Relaxed structures: P-6m2 NbN(10-11) on Fm-3m NiSi2(111)

9 cells of NbN(10-11) on 8 of NiSi2(111), with [10-1-2] along [10-1]; the film is strained by −0.8% and −1.1% in the plane and +0.5% along its normal. The learned potential PET-MAD placed the film on the substrate, for up to three pairs of terminations. DFT then relaxed up to 6 Å on each side of the interface, with the rest of the substrate held and the rest of the film rigid, and the same atoms of each slab alone.

The interface (63 N, 63 Nb, 32 Ni and 64 Si atoms), relaxed in r2SCAN+rVV10:
222
Lattice="-7.6007 0 0 3.8004 -13.1649 0 0 0 38.4" pbc="T T F"
Si -3.803 -10.967 6.887
Si -0.003 -10.967 6.887
Si -1.903 -7.676 6.887
Si 1.897 -7.676 6.887
Si -3.804 -4.384 6.887
Si -0.003 -4.384 6.887
Si -5.704 -1.093 6.887
Si -1.903 -1.093 6.887
Ni -0.004 -13.161 7.647
Ni 3.797 -13.161 7.647
Ni -1.904 -9.869 7.647
Ni 1.897 -9.869 7.647
Ni -3.804 -6.578 7.647
Ni -0.004 -6.578 7.647
Ni -5.704 -3.287 7.647
Ni -1.904 -3.287 7.647
Si -1.903 -12.063 8.367
Si 1.897 -12.063 8.367
Si -3.804 -8.772 8.367
Si -0.003 -8.772 8.367
Si -5.704 -5.481 8.367
Si -1.903 -5.481 8.367
Si -3.804 -2.189 8.367
Si -0.003 -2.189 8.367
Si -1.903 -9.872 9.935
Si 1.898 -9.872 9.935
Si -3.803 -6.581 9.935
Si -0.003 -6.581 9.935
Si -5.703 -3.29 9.935
Si -1.903 -3.29 9.935
Si -3.803 0.001 9.935
Si -0.003 0.001 9.935
Ni -1.903 -12.066 10.731
Ni 1.898 -12.066 10.731
Ni -3.803 -8.775 10.731
Ni -0.003 -8.775 10.731
Ni -5.703 -5.484 10.731
Ni -1.903 -5.484 10.731
Ni -3.803 -2.193 10.731
Ni -0.003 -2.193 10.731
Si -3.802 -10.969 11.481
Si -0.002 -10.969 11.481
Si -1.902 -7.678 11.481
Si 1.898 -7.678 11.481
Si -3.802 -4.387 11.481
Si -0.002 -4.387 11.481
Si -5.703 -1.096 11.481
Si -1.902 -1.096 11.481
Si -1.908 -12.065 13.03
Si -3.797 -8.783 13.037
Si -0.005 -8.768 13.037
Si -5.703 -5.465 13.035
Si -1.91 -5.489 13.045
Si -3.804 -2.195 13.047
Si -0.006 -2.186 13.04
Si 1.889 -12.075 13.058
Ni -3.798 -10.979 13.823
Ni -0.026 -10.958 13.793
Ni -1.908 -7.692 13.832
Ni 1.911 -7.658 13.76
Ni -3.796 -4.389 13.828
Ni -0.025 -4.379 13.796
Ni -5.702 -1.081 13.804
Ni -1.906 -1.123 13.821
Si 1.886 -9.853 14.512
Si -5.715 -3.28 14.546
Si 0.004 -13.147 14.582
Si -3.807 -6.577 14.602
Si 0.009 -6.571 14.551
Si -0.015 -0.01 14.606
Si -1.911 -9.879 14.654
Si -1.908 -3.298 14.67
Si 1.927 -7.635 16.094
Si -0.016 -4.38 16.146
Si -5.712 -1.064 16.147
Si -3.799 -10.983 16.184
Si -0.03 -10.939 16.156
Si -1.895 -7.689 16.179
Si -3.807 -4.378 16.2
Si -1.905 -1.109 16.2
Ni 1.877 -9.821 16.735
Ni 0.02 -13.114 16.845
Ni 0.057 -6.57 16.808
Ni -5.738 -3.264 16.789
Ni -3.793 -6.551 16.902
Ni -0.015 -0.004 16.89
Ni -1.927 -9.859 17.007
Ni -1.901 -3.333 17.015
Si -3.904 -8.792 17.548
Si -3.859 -2.15 17.534
Si 1.895 -11.898 17.6
Si 0.06 -8.674 17.605
Si -1.795 -5.613 17.618
Si -1.873 -12.132 17.694
Si -5.723 -5.363 17.677
Si 0.027 -2.178 17.668
Nb 0.911 -12.559 19.846
Nb -2.837 -10.973 19.849
Nb 0.968 -9.614 19.796
Nb -2.889 -8.036 19.79
Nb 0.903 -6.646 19.767
Nb 0.951 -3.674 19.783
Nb -2.854 -2.242 19.844
Nb -6.719 -0.717 19.808
Nb -2.876 -5.115 19.861
N 3.1 -12.484 20.309
N -0.681 -11.018 20.278
N -4.518 -9.556 20.293
N -0.756 -8.068 20.251
N -4.531 -6.627 20.283
N -0.676 -5.137 20.273
N -4.527 -3.687 20.283
N -0.741 -2.211 20.302
N -4.584 -0.78 20.281
Nb -1.182 -9.535 21.745
Nb -1.19 -12.472 21.774
Nb 2.62 -11.015 21.772
Nb -4.992 -8.087 21.757
Nb -1.18 -6.614 21.753
Nb -5.001 -5.163 21.759
Nb -1.175 -3.689 21.772
Nb -5.001 -2.23 21.763
Nb -1.188 -0.773 21.793
N 0.979 -12.474 22.108
N -2.808 -11.004 22.072
N 0.981 -9.545 22.087
N -2.822 -8.081 22.088
N 0.979 -6.623 22.081
N -2.813 -5.158 22.074
N 0.982 -3.694 22.079
N -2.829 -2.233 22.126
N -6.627 -0.77 22.104
Nb -3.304 -12.472 23.7
Nb 0.495 -11.005 23.695
Nb -3.303 -9.541 23.689
Nb 0.493 -8.083 23.688
Nb -3.305 -6.623 23.689
Nb 0.495 -5.16 23.693
Nb -3.308 -3.694 23.695
Nb 0.494 -2.232 23.698
Nb -3.311 -0.771 23.703
N -1.131 -12.47 24.013
N 2.67 -11.008 24.011
N -1.128 -9.544 24.006
N -4.926 -8.083 24.007
N -1.129 -6.621 24.006
N -4.933 -5.16 24.006
N -1.131 -3.697 24.012
N -4.929 -2.235 24.015
N -1.127 -0.769 24.023
Nb 2.172 -12.472 25.612
Nb -1.628 -11.009 25.612
Nb 2.172 -9.546 25.612
Nb -1.628 -8.084 25.612
Nb -5.428 -6.621 25.612
Nb -1.628 -5.158 25.612
Nb -5.428 -3.695 25.612
Nb -1.628 -2.233 25.612
Nb -5.428 -0.77 25.612
N -3.25 -12.472 25.934
N 0.551 -11.009 25.934
N -3.25 -9.546 25.934
N 0.551 -8.083 25.934
N -3.25 -6.621 25.934
N 0.551 -5.158 25.934
N -3.25 -3.695 25.934
N 0.551 -2.232 25.934
N -3.25 -0.77 25.934
Nb 0.046 -12.474 27.528
Nb -3.754 -11.011 27.528
Nb 0.046 -9.548 27.528
Nb -3.754 -8.085 27.528
Nb 0.046 -6.623 27.528
Nb -3.754 -5.16 27.528
Nb 0.046 -3.697 27.528
Nb -3.754 -2.234 27.528
Nb 0.046 -0.771 27.528
N 2.228 -12.473 27.843
N -1.572 -11.01 27.843
N 2.228 -9.547 27.843
N -1.572 -8.085 27.843
N -5.372 -6.622 27.843
N -1.572 -5.159 27.843
N -5.372 -3.696 27.843
N -1.572 -2.233 27.843
N -5.372 -0.771 27.843
Nb -2.069 -12.474 29.462
Nb 1.731 -11.011 29.462
Nb -2.069 -9.548 29.462
Nb 1.731 -8.086 29.462
Nb -2.069 -6.623 29.462
Nb -5.869 -5.16 29.462
Nb -2.069 -3.697 29.462
Nb -5.869 -2.235 29.462
Nb -2.069 -0.772 29.462
N 0.1 -12.475 29.761
N -3.7 -11.012 29.761
N 0.1 -9.549 29.761
N -3.7 -8.086 29.761
N 0.1 -6.624 29.761
N -3.7 -5.161 29.761
N 0.1 -3.698 29.761
N -3.7 -2.236 29.761
N 0.1 -0.773 29.761
Nb 3.359 -12.475 31.352
Nb -0.441 -11.012 31.352
Nb -4.242 -9.55 31.352
Nb -0.441 -8.087 31.352
Nb -4.242 -6.624 31.352
Nb -0.441 -5.161 31.352
Nb -4.242 -3.699 31.352
Nb -0.441 -2.236 31.352
Nb -4.242 -0.773 31.352
N -1.931 -12.473 31.596
N 1.87 -11.011 31.596
N -1.931 -9.548 31.596
N 1.87 -8.085 31.596
N -1.931 -6.622 31.596
N -5.731 -5.16 31.596
N -1.931 -3.697 31.596
N -5.731 -2.234 31.596
N -1.931 -0.771 31.596

The strained slab of P-6m2 NbN(10-11) alone (63 N and 63 Nb atoms), relaxed in r2SCAN+rVV10:
126
Lattice="-7.6007 0 0 3.8004 -13.1649 0 0 0 25.6" pbc="T T F"
Nb 0.959 -12.473 6.913
Nb -2.841 -11.01 6.913
Nb 0.959 -9.547 6.913
Nb -2.841 -8.085 6.913
Nb 0.959 -6.622 6.913
Nb -2.841 -5.159 6.913
Nb 0.959 -3.696 6.913
Nb -2.841 -2.234 6.913
Nb -6.642 -0.771 6.913
N 3.074 -12.473 7.268
N -0.726 -11.01 7.268
N -4.526 -9.547 7.268
N -0.726 -8.084 7.268
N -4.526 -6.622 7.268
N -0.726 -5.159 7.268
N -4.526 -3.696 7.268
N -0.726 -2.233 7.268
N -4.526 -0.771 7.268
Nb -1.186 -12.475 8.809
Nb 2.615 -11.012 8.809
Nb -1.186 -9.549 8.809
Nb -4.986 -8.087 8.809
Nb -1.186 -6.624 8.809
Nb -4.986 -5.161 8.809
Nb -1.186 -3.698 8.809
Nb -4.986 -2.236 8.809
Nb -1.186 -0.773 8.809
N 0.983 -12.475 9.107
N -2.818 -11.012 9.107
N 0.983 -9.55 9.107
N -2.818 -8.087 9.107
N 0.983 -6.624 9.107
N -2.818 -5.161 9.107
N 0.983 -3.698 9.107
N -2.818 -2.236 9.107
N -6.618 -0.773 9.107
Nb -3.298 -12.475 10.731
Nb 0.502 -11.012 10.731
Nb -3.298 -9.549 10.731
Nb 0.502 -8.087 10.731
Nb -3.298 -6.624 10.731
Nb 0.502 -5.161 10.731
Nb -3.298 -3.698 10.731
Nb 0.502 -2.236 10.731
Nb -3.298 -0.773 10.731
N -1.123 -12.475 11.048
N 2.677 -11.013 11.048
N -1.123 -9.55 11.048
N -4.923 -8.087 11.048
N -1.123 -6.624 11.048
N -4.923 -5.161 11.048
N -1.123 -3.699 11.048
N -4.923 -2.236 11.048
N -1.123 -0.773 11.048
Nb 2.178 -12.476 12.65
Nb -1.622 -11.013 12.65
Nb 2.178 -9.55 12.65
Nb -1.622 -8.088 12.65
Nb -5.423 -6.625 12.65
Nb -1.622 -5.162 12.65
Nb -5.423 -3.699 12.65
Nb -1.622 -2.237 12.65
Nb -5.423 -0.774 12.65
N -3.244 -12.476 12.972
N 0.557 -11.013 12.972
N -3.244 -9.55 12.972
N 0.557 -8.087 12.972
N -3.244 -6.625 12.972
N 0.557 -5.162 12.972
N -3.244 -3.699 12.972
N 0.557 -2.236 12.972
N -3.244 -0.774 12.972
Nb 0.052 -12.477 14.566
Nb -3.748 -11.015 14.566
Nb 0.052 -9.552 14.566
Nb -3.748 -8.089 14.566
Nb 0.052 -6.627 14.566
Nb -3.748 -5.164 14.566
Nb 0.052 -3.701 14.566
Nb -3.748 -2.238 14.566
Nb 0.052 -0.775 14.566
N 2.234 -12.477 14.882
N -1.566 -11.014 14.882
N 2.234 -9.551 14.882
N -1.566 -8.088 14.882
N -5.367 -6.626 14.882
N -1.566 -5.163 14.882
N -5.367 -3.7 14.882
N -1.566 -2.237 14.882
N -5.367 -0.775 14.882
Nb -2.063 -12.478 16.5
Nb 1.737 -11.015 16.5
Nb -2.063 -9.552 16.5
Nb 1.737 -8.09 16.5
Nb -2.063 -6.627 16.5
Nb -5.864 -5.164 16.5
Nb -2.063 -3.701 16.5
Nb -5.863 -2.239 16.5
Nb -2.063 -0.776 16.5
N 0.106 -12.479 16.799
N -3.694 -11.016 16.799
N 0.106 -9.553 16.799
N -3.694 -8.09 16.799
N 0.106 -6.628 16.799
N -3.694 -5.165 16.799
N 0.106 -3.702 16.799
N -3.694 -2.239 16.799
N 0.106 -0.777 16.799
Nb 3.365 -12.479 18.39
Nb -0.436 -11.016 18.39
Nb -4.236 -9.553 18.39
Nb -0.436 -8.091 18.39
Nb -4.236 -6.628 18.39
Nb -0.436 -5.165 18.39
Nb -4.236 -3.702 18.39
Nb -0.436 -2.24 18.39
Nb -4.236 -0.777 18.39
N -1.925 -12.477 18.634
N 1.875 -11.015 18.634
N -1.925 -9.552 18.634
N 1.875 -8.089 18.634
N -1.925 -6.626 18.634
N -5.725 -5.164 18.634
N -1.925 -3.701 18.634
N -5.725 -2.238 18.634
N -1.925 -0.775 18.634
